Relaxed structures from a DFT study of these cases:
- the reaction Hf* + F* + C2H6(g) → Hf(C2H5)* + HF(g) at a top Hf atom (originally bonded to already come out onto the surface, 6.3 Å from its site, and has 6 F) on fluorinated monoclinic HfO2(-111), with 18.3 F per nm²
- the reaction Hf(C2H5)* + 3 F* → Hf vacancy + HfF3(C2H5)(g) at a top Hf atom (originally bonded to already come out onto the surface, 6.3 Å from its site, and has 6 F) on fluorinated monoclinic HfO2(-111), with 18.3 F per nm²
- the reaction Hf* + 4 F* → Hf vacancy + HfF4(g) at a top Hf atom (originally bonded to already come out onto the surface, 6.3 Å from its site, and has 6 F) on fluorinated monoclinic HfO2(-111), with 18.3 F per nm²
- the reaction Hf* + 4 F* + C2H6(g) → Hf vacancy + HfF3(C2H5)(g) + HF(g) at a top Hf atom (originally bonded to already come out onto the surface, 6.3 Å from its site, and has 6 F) on fluorinated monoclinic HfO2(-111), with 18.3 F per nm²
- the reaction Hf* + F* + Zn(C2H5)2(g) → Hf(C2H5)* + ZnF(C2H5)(g) at a top Hf atom (originally bonded to already come out onto the surface, 6.3 Å from its site, and has 6 F) on fluorinated monoclinic HfO2(-111), with 18.3 F per nm²
- the reaction Hf* + 4 F* + Zn(C2H5)2(g) → Hf vacancy + HfF3(C2H5)(g) + ZnF(C2H5)(g) at a top Hf atom (originally bonded to already come out onto the surface, 6.3 Å from its site, and has 6 F) on fluorinated monoclinic HfO2(-111), with 18.3 F per nm²
- a top Hf atom (originally bonded to already come out onto the surface, 6.3 Å from its site, and has 6 F) carrying 1 C2H5 (the surface has 1 F fewer) on fluorinated monoclinic HfO2(-111), with 18.3 F per nm²

They can include metastable forms and reference structures, such as a clean host or a free molecule. Learned potentials proposed many of the starting structures, and made any amorphous part.

A slab (2 C, 47 F, 5 H, 36 Hf and 48 O atoms), relaxed in r2SCAN+rVV10 with the first 48 atoms held:
138
Lattice="11.8704 0 0 -4.9449 11.0328 0 0 0 30" pbc="T T F"
F 9.338 1.95 6.002
F 3.736 5.632 6
F -1.868 9.308 6
F 6.496 1.331 6.55
F 0.893 5.012 6.549
F 7.156 8.689 6.55
F 2.478 2.904 6.79
F 8.741 6.584 6.793
F 3.136 10.257 6.793
F -0.059 2.375 6.91
F 6.208 6.051 6.912
F 0.603 9.726 6.913
F 7.902 3.656 7.112
F 2.297 7.333 7.113
F -3.308 11.009 7.113
F 10.588 0.273 7.436
F 4.982 3.952 7.436
F -0.624 7.63 7.437
O 4.238 0.622 7.831
Hf 9.644 2.478 7.787
O -1.368 4.301 7.831
Hf 4.039 6.155 7.787
O 4.898 7.978 7.832
Hf -1.566 9.832 7.787
Hf 6.326 0.195 8.047
Hf 0.721 3.875 8.045
Hf 6.986 7.552 8.046
Hf 3.796 2.488 8.232
Hf -1.809 6.166 8.234
Hf 4.457 9.844 8.233
F 8.348 0.873 8.5
F 2.743 4.551 8.499
F -2.862 8.229 8.502
Hf 0.484 0.349 8.714
Hf 6.749 4.027 8.713
Hf 1.143 7.705 8.713
F 1.806 2.053 8.871
O 5.873 2.157 8.941
F 8.072 5.729 8.873
O 0.267 5.835 8.941
F 2.467 9.407 8.875
O 6.533 9.512 8.942
O -0.677 2.062 9.205
O 5.588 5.74 9.205
O -0.017 9.419 9.206
O 8.494 3.226 9.455
O 2.889 6.904 9.455
O -2.716 10.583 9.456
O 3.802 2.9 10.185
O -1.783 6.603 10.165
O 4.473 10.295 10.169
O 6.605 0.184 10.505
O 1.014 3.873 10.506
O 7.255 7.554 10.48
O 0.216 0.274 10.795
O 6.481 3.939 10.819
O 0.885 7.621 10.82
Hf 5.491 1.986 11.125
Hf -0.106 5.653 11.106
Hf 6.137 9.336 11.1
Hf -0.267 2.312 11.241
O 4.857 7.77 11.241
O 4.201 0.419 11.281
O -1.385 4.09 11.252
Hf 5.982 5.99 11.296
Hf 0.39 9.674 11.305
Hf 8.544 3.498 11.519
Hf 2.936 7.149 11.491
Hf -2.675 10.86 11.492
O 9.675 1.694 11.614
O 4.025 5.359 11.556
O -1.565 9.06 11.584
Hf -2.85 7.472 11.705
Hf 8.392 0.106 11.756
Hf 2.798 3.755 11.789
O 8.033 5.55 11.985
O 2.466 9.196 12.04
O 1.751 1.838 12.05
O 7.245 1.896 12.293
O 1.637 5.591 12.329
O -3.966 9.294 12.262
O -1.193 6.513 12.633
O 4.478 2.831 12.702
O 5.104 10.156 12.654
F -0.188 2.725 13.3
O 5.995 6.307 13.333
O 0.505 10.043 13.337
O 8.713 3.682 13.593
O 3.227 7.309 13.637
O -2.332 10.982 13.729
O 2.404 3.695 13.93
O -3.24 7.354 13.855
O 8.058 0.025 13.95
F 0.734 7.532 14.006
Hf 7.681 5.389 14.097
Hf 2.181 9.132 14.13
O 0.205 0.13 14.249
Hf 1.41 1.766 14.235
Hf -3.518 9.371 14.428
Hf 7.703 2.123 14.46
O 6.443 3.801 14.544
F 0.009 5.207 14.505
Hf 2.024 5.688 14.494
Hf -1.257 6.896 14.628
F 6.295 8.733 14.585
F 5.659 1.351 14.662
F 9.774 1.703 14.748
Hf 5.222 10.78 14.689
Hf 4.495 3.393 14.806
O -1.511 8.88 14.87
O 4.005 5.319 15.036
Hf 4.943 7.089 15.044
Hf -0.628 10.723 14.984
F 3.286 1.663 15.234
F 4.007 9.08 15.196
F 9.323 5.538 15.432
F 6.762 6.291 15.715
F 1.163 9.854 15.729
F 0.738 2.365 15.89
F 2.246 7.373 15.877
F 7.705 1.924 16.338
F -3.737 9.527 16.297
F 1.669 5.062 16.377
F -0.305 6.924 16.425
F 5.458 10.66 16.554
F 4.768 3.102 16.651
F -1.017 10.766 16.827
F 4.793 7.31 16.905
H 3.036 9.604 17.463
Hf 1.279 6.585 17.934
H 0.587 9.251 18.19
C 2.74 9.419 18.497
C 1.418 8.655 18.588
F 2.847 5.952 18.751
H 3.558 8.861 18.955
H 2.686 10.394 18.987
F -0.093 5.957 19.052
H 1.162 8.507 19.653

A slab (2 C, 47 F, 5 H, 36 Hf and 48 O atoms), relaxed in r2SCAN+rVV10 with the first 48 atoms held:
138
Lattice="11.8704 0 0 -4.9449 11.0328 0 0 0 30" pbc="T T F"
F 9.338 1.95 6.002
F 3.736 5.632 6
F -1.868 9.308 6
F 6.496 1.331 6.55
F 0.893 5.012 6.549
F 7.156 8.689 6.55
F 2.478 2.904 6.79
F 8.741 6.584 6.793
F 3.136 10.257 6.793
F -0.059 2.375 6.91
F 6.208 6.051 6.912
F 0.603 9.726 6.913
F 7.902 3.656 7.112
F 2.297 7.333 7.113
F -3.308 11.009 7.113
F 10.588 0.273 7.436
F 4.982 3.952 7.436
F -0.624 7.63 7.437
O 4.238 0.622 7.831
Hf 9.644 2.478 7.787
O -1.368 4.301 7.831
Hf 4.039 6.155 7.787
O 4.898 7.978 7.832
Hf -1.566 9.832 7.787
Hf 6.326 0.195 8.047
Hf 0.721 3.875 8.045
Hf 6.986 7.552 8.046
Hf 3.796 2.488 8.232
Hf -1.809 6.166 8.234
Hf 4.457 9.844 8.233
F 8.348 0.873 8.5
F 2.743 4.551 8.499
F -2.862 8.229 8.502
Hf 0.484 0.349 8.714
Hf 6.749 4.027 8.713
Hf 1.143 7.705 8.713
F 1.806 2.053 8.871
O 5.873 2.157 8.941
F 8.072 5.729 8.873
O 0.267 5.835 8.941
F 2.467 9.407 8.875
O 6.533 9.512 8.942
O -0.677 2.062 9.205
O 5.588 5.74 9.205
O -0.017 9.419 9.206
O 8.494 3.226 9.455
O 2.889 6.904 9.455
O -2.716 10.583 9.456
O 3.787 2.895 10.178
O -1.814 6.575 10.174
O 4.481 10.278 10.175
O 6.598 0.196 10.466
O 0.966 3.81 10.467
O 7.286 7.561 10.507
O 0.226 0.261 10.81
O 6.486 3.933 10.806
O 0.854 7.637 10.807
Hf 5.499 1.967 11.048
Hf -0.099 5.641 11.083
Hf 6.161 9.318 11.099
Hf -0.297 2.291 11.249
O 4.89 7.766 11.236
O 4.2 0.432 11.278
O -1.388 4.069 11.337
Hf 5.965 5.983 11.298
Hf 0.366 9.67 11.316
Hf 8.529 3.493 11.53
O 4.039 5.348 11.513
Hf 2.912 7.131 11.507
Hf -2.669 10.837 11.516
O 9.628 1.687 11.577
O -1.583 9.043 11.569
Hf 8.356 0.101 11.723
Hf 2.722 3.832 11.758
Hf -2.858 7.46 11.751
O 7.995 5.536 12.044
O 2.415 9.222 11.985
O 1.74 1.836 12.106
O 1.656 5.589 12.116
O 7.208 1.888 12.298
O -3.969 9.285 12.366
O 4.518 2.919 12.618
O -1.181 6.501 12.631
O 5.135 10.217 12.646
F -0.273 2.445 13.354
O 5.877 6.117 13.394
O 0.449 10.026 13.373
O 3.427 7.478 13.528
O 8.681 3.63 13.635
O -2.274 10.979 13.651
O 2.427 3.652 13.886
O -3.236 7.301 13.884
O 3.105 11.02 13.903
F 0.797 7.491 14
Hf 2.158 9.06 14.073
Hf 1.457 1.659 14.2
Hf 7.667 5.366 14.155
F 0.092 4.978 14.27
O 0.209 0.054 14.445
Hf 7.706 2.044 14.472
Hf 4.523 3.254 14.521
F 6.134 8.636 14.462
F 5.6 1.321 14.575
Hf -1.115 6.767 14.593
Hf -3.51 9.313 14.571
Hf 5.173 10.613 14.624
O 6.448 3.708 14.698
F 9.744 1.538 14.931
Hf 4.724 6.888 14.99
O -1.48 8.712 15.002
Hf -0.664 10.59 15.132
F 3.33 1.781 15.337
O 3.975 5.031 15.279
F 3.838 9.131 15.348
F 9.392 5.486 15.435
Hf 1.782 5.029 15.496
F 0.931 2.899 15.709
F 6.643 6.153 15.737
F 1.111 9.536 15.741
F 2.594 6.93 15.804
F -2.65 10.65 15.989
F 0.15 6.293 16.193
F 7.584 1.774 16.349
F 7.748 8.608 16.331
F 5.678 10.304 16.572
F 5.076 7.646 16.846
F 4.692 0.237 16.856
F 2.067 4.522 17.268
H 3.049 9.872 17.779
Hf 6.308 8.902 18.133
H 8.823 0.22 18.489
F -4.404 10.26 18.749
C 3.462 10.268 18.712
F 6.979 7.355 18.983
C 4.514 9.324 19.31
H 2.614 10.424 19.384
H 4.057 8.352 19.542
H 4.862 9.717 20.276

A slab (2 C, 47 F, 5 H, 36 Hf and 48 O atoms), relaxed in r2SCAN+rVV10 with the first 48 atoms held:
138
Lattice="11.8704 0 0 -4.9449 11.0328 0 0 0 30" pbc="T T F"
F 9.338 1.95 6.002
F 3.736 5.632 6
F -1.868 9.308 6
F 6.496 1.331 6.55
F 0.893 5.012 6.549
F 7.156 8.689 6.55
F 2.478 2.904 6.79
F 8.741 6.584 6.793
F 3.136 10.257 6.793
F -0.059 2.375 6.91
F 6.208 6.051 6.912
F 0.603 9.726 6.913
F 7.902 3.656 7.112
F 2.297 7.333 7.113
F -3.308 11.009 7.113
F 10.588 0.273 7.436
F 4.982 3.952 7.436
F -0.624 7.63 7.437
O 4.238 0.622 7.831
Hf 9.644 2.478 7.787
O -1.368 4.301 7.831
Hf 4.039 6.155 7.787
O 4.898 7.978 7.832
Hf -1.566 9.832 7.787
Hf 6.326 0.195 8.047
Hf 0.721 3.875 8.045
Hf 6.986 7.552 8.046
Hf 3.796 2.488 8.232
Hf -1.809 6.166 8.234
Hf 4.457 9.844 8.233
F 8.348 0.873 8.5
F 2.743 4.551 8.499
F -2.862 8.229 8.502
Hf 0.484 0.349 8.714
Hf 6.749 4.027 8.713
Hf 1.143 7.705 8.713
F 1.806 2.053 8.871
O 5.873 2.157 8.941
F 8.072 5.729 8.873
O 0.267 5.835 8.941
F 2.467 9.407 8.875
O 6.533 9.512 8.942
O -0.677 2.062 9.205
O 5.588 5.74 9.205
O -0.017 9.419 9.206
O 8.494 3.226 9.455
O 2.889 6.904 9.455
O -2.716 10.583 9.456
O 3.787 2.895 10.178
O -1.814 6.575 10.174
O 4.481 10.277 10.176
O 6.598 0.196 10.466
O 0.966 3.81 10.467
O 7.285 7.56 10.507
O 0.226 0.261 10.81
O 6.486 3.932 10.806
O 0.854 7.637 10.807
Hf 5.499 1.967 11.048
Hf -0.099 5.641 11.083
Hf 6.161 9.318 11.099
Hf -0.297 2.291 11.249
O 4.89 7.766 11.237
O 4.2 0.431 11.278
O -1.388 4.069 11.337
Hf 5.965 5.983 11.298
Hf 0.366 9.669 11.316
Hf 8.529 3.493 11.53
O 4.038 5.349 11.513
Hf 2.912 7.132 11.507
Hf -2.669 10.837 11.515
O 9.628 1.687 11.576
O -1.584 9.043 11.569
Hf 8.356 0.1 11.723
Hf 2.722 3.832 11.759
Hf -2.858 7.46 11.751
O 7.995 5.535 12.043
O 2.415 9.221 11.984
O 1.739 1.836 12.106
O 1.656 5.589 12.116
O 7.209 1.888 12.298
O -3.97 9.285 12.366
O 4.519 2.919 12.618
O -1.182 6.5 12.63
O 5.135 10.217 12.647
F -0.273 2.443 13.354
O 5.877 6.114 13.394
O 0.45 10.027 13.372
O 3.429 7.482 13.529
O 8.68 3.629 13.635
O -2.275 10.98 13.651
O 2.427 3.651 13.885
O -3.236 7.3 13.883
O 3.104 11.02 13.901
F 0.797 7.491 13.998
Hf 2.157 9.061 14.075
Hf 1.456 1.658 14.2
Hf 7.667 5.365 14.155
F 0.092 4.977 14.269
O 0.208 0.053 14.451
Hf 7.706 2.042 14.471
Hf 4.524 3.253 14.521
F 6.13 8.635 14.465
F 5.599 1.32 14.571
Hf -1.115 6.767 14.592
Hf -3.509 9.311 14.57
Hf 5.172 10.61 14.626
O 6.448 3.705 14.702
F 9.745 1.537 14.928
Hf 4.723 6.885 14.991
O -1.48 8.712 14.999
Hf -0.665 10.59 15.13
F 3.329 1.782 15.337
O 3.974 5.029 15.279
F 9.392 5.486 15.435
F 3.829 9.138 15.359
Hf 1.78 5.027 15.496
F 0.931 2.899 15.71
F 6.642 6.152 15.737
F 1.108 9.534 15.741
F 2.592 6.928 15.801
F -2.649 10.65 15.989
F 0.15 6.293 16.192
F 7.587 1.754 16.345
F 7.755 8.603 16.327
F 5.669 10.301 16.581
F 5.073 7.645 16.844
F 4.692 0.239 16.853
F 2.065 4.525 17.27
Hf 6.306 8.895 18.138
F -4.373 10.216 18.766
F 6.943 7.322 18.966
H 4.183 10.356 19.075
H 3.768 8.657 19.161
C 4.573 9.373 19.375
C 4.896 9.371 20.878
H 5.673 10.098 21.12
H 5.25 8.393 21.21
H 4.021 9.621 21.484

A molecule (2 C, 3 F, 5 H and 1 Hf atoms), relaxed in r2SCAN+rVV10:
11
pbc="F F F"
Hf 0.54 1.144 -1.035
F -1.194 1.705 -1.547
F 1.309 2.217 0.32
F 1.695 0.852 -2.504
C 0.225 -0.791 -0.088
C -0.707 -0.635 1.124
H -0.201 -1.49 -0.818
H 1.189 -1.217 0.215
H -1.679 -0.228 0.837
H -0.281 0.033 1.877
H -0.897 -1.591 1.619

A molecule (2 C, 1 F, 5 H and 1 Zn atoms), relaxed in r2SCAN+rVV10:
9
pbc="F F F"
Zn -1.64 0.748 -0.078
F -3.097 1.42 -0.746
C -0.044 0.013 0.645
C 0.977 -0.441 -0.401
H -0.334 -0.823 1.288
H 0.391 0.768 1.305
H 0.575 -1.216 -1.054
H 1.869 -0.852 0.079
H 1.303 0.383 -1.037
